Relaxed point defects in Li4MgTe3 (Ibca)

Each is one defect in a periodic cell, named by the atoms that it adds and removes. Nearby atoms may have rearranged, and its site needn't be the most stable one. Unless it was free, the lattice is the bulk crystal's, which may come from another functional.

One interstitial H atom (HLi32Mg8Te24, charge +1), loosely relaxed in r2SCAN:
65
Lattice="3.2896 -6.5466 9.6966 -3.2896 -6.5466 -9.6966 13.1585 0 0" pbc="T T T"
Li 0.088 -6.804 -8.03
Li 6.661 -6.783 -8.009
Li 3.396 -6.37 -8.028
Li 9.957 -6.356 -8.019
Te 1.864 -8.174 -6.423
Te 8.426 -8.174 -6.404
Te -1.43 -4.954 -6.414
Te 5.15 -4.964 -6.411
Li 0.233 -6.556 -4.862
Li 3.49 -6.567 -4.858
Li 6.766 -6.57 -4.818
Li 10.063 -6.564 -4.843
Li 3.264 -9.86 -4.611
Li 9.845 -9.827 -4.577
Li -0.026 -3.271 -4.563
Li 6.573 -3.303 -4.573
Te 11.74 -8.155 -3.275
Te 8.431 -4.973 -3.254
Te 1.865 -4.925 -3.259
Te 5.093 -8.192 -3.202
Li 9.941 -6.784 -1.659
Li 3.524 -6.477 -1.746
Li 0.032 -6.28 -1.735
Mg -0.137 -9.945 -1.64
Li 6.691 -6.367 -1.621
Mg 6.594 -9.863 -1.501
Mg 9.838 -3.294 -1.519
Mg 3.288 -3.234 -1.509
H 2.959 -8.458 -1.361
Te 1.776 -8.338 -0.116
Te 4.956 -11.569 -0.008
Te 11.506 -11.529 0.028
Te 8.216 -8.161 0.008
Te 11.512 -4.978 0.003
Te 4.939 -4.942 0.009
Te 1.626 -1.592 0.016
Te 8.235 -1.603 0.01
Mg 9.838 -9.852 1.534
Mg 6.604 -3.27 1.538
Mg 13.137 -3.252 1.526
Mg 3.446 -9.965 1.63
Li 6.493 -6.77 1.667
Li 9.739 -6.372 1.65
Li 3.268 -6.282 1.717
Li 12.876 -6.532 1.786
Te 11.311 -8.186 3.24
Te 4.702 -8.151 3.277
Te 1.405 -4.956 3.25
Te 7.999 -4.961 3.271
Li 6.595 -9.818 4.585
Li 13.146 -9.846 4.616
Li 3.289 -3.286 4.558
Li 9.855 -3.314 4.591
Li 9.656 -6.569 4.842
Li 3.027 -6.577 4.86
Li 6.371 -6.57 4.851
Li 12.931 -6.577 4.876
Te 8.005 -8.162 6.424
Te 14.56 -8.174 6.443
Te 4.689 -4.982 6.405
Te 11.286 -4.955 6.425
Li 3.182 -6.804 8.044
Li 9.793 -6.803 8.027
Li 6.472 -6.354 8.032
Li 13.054 -6.349 8.05

One interstitial H atom (HLi32Mg8Te24, charge -1), relaxed in r2SCAN:
65
Lattice="3.2896 -6.5466 9.6966 -3.2896 -6.5466 -9.6966 13.1585 0 0" pbc="T T T"
Li 0.126 -6.753 -8.03
Li 6.642 -6.785 -7.999
Li 10.001 -6.437 -8.01
Li 3.457 -6.28 -8.023
Te -1.426 -4.921 -6.451
Te 5.255 -4.835 -6.523
Te 8.457 -8.181 -6.401
Te 1.918 -8.102 -6.41
Li 0.253 -6.503 -4.87
Li 3.631 -6.455 -4.919
Li 6.811 -6.48 -4.89
Li 10.079 -6.536 -4.825
Li 9.924 -9.807 -4.576
Li 0.015 -3.257 -4.604
Li 6.563 -3.272 -4.581
Li 3.247 -9.775 -4.477
Te 5.209 -8.118 -3.28
Te 11.766 -8.082 -3.315
Te 1.927 -4.901 -3.307
Te 8.458 -4.936 -3.248
Li 3.448 -6.7 -1.721
Li 0.146 -6.285 -1.698
Li 10.034 -6.848 -1.56
Li 6.722 -6.337 -1.628
Mg 6.599 -9.795 -1.501
Mg 3.32 -3.26 -1.513
Mg 9.896 -3.293 -1.516
Mg 12.763 -9.587 -1.147
Te 1.796 -8.121 -0.083
Te 11.511 -11.814 -0.004
Te 4.963 -11.498 0.019
Te 4.941 -4.954 0.019
Te 11.532 -4.955 0.027
Te 1.683 -1.623 0.03
Te 8.21 -1.626 -0.002
H 11.63 -8.604 0.109
Te 8.17 -8.105 0.061
Mg 10.327 -9.575 1.181
Li 12.624 -7.386 1.152
Mg 3.32 -9.794 1.529
Mg 6.561 -3.26 1.546
Mg 13.196 -3.323 1.57
Li 6.466 -6.726 1.72
Li 3.117 -6.333 1.664
Li 9.744 -6.291 1.73
Te 4.697 -8.113 3.303
Te 1.499 -4.875 3.323
Te 7.963 -4.904 3.331
Te 11.261 -8.103 3.408
Li 6.648 -9.773 4.506
Li 13.146 -9.809 4.613
Li 9.886 -3.263 4.618
Li 3.326 -3.242 4.652
Li 13.006 -6.51 4.781
Li 3.096 -6.455 4.915
Li 6.265 -6.455 4.949
Li 9.62 -6.493 4.912
Te 14.598 -8.18 6.415
Te 7.973 -8.107 6.446
Te 11.312 -4.925 6.461
Te 4.653 -4.831 6.568
Li 3.254 -6.788 8.019
Li 13.034 -6.442 8.003
Li 9.772 -6.749 8.057
Li 6.449 -6.274 8.067
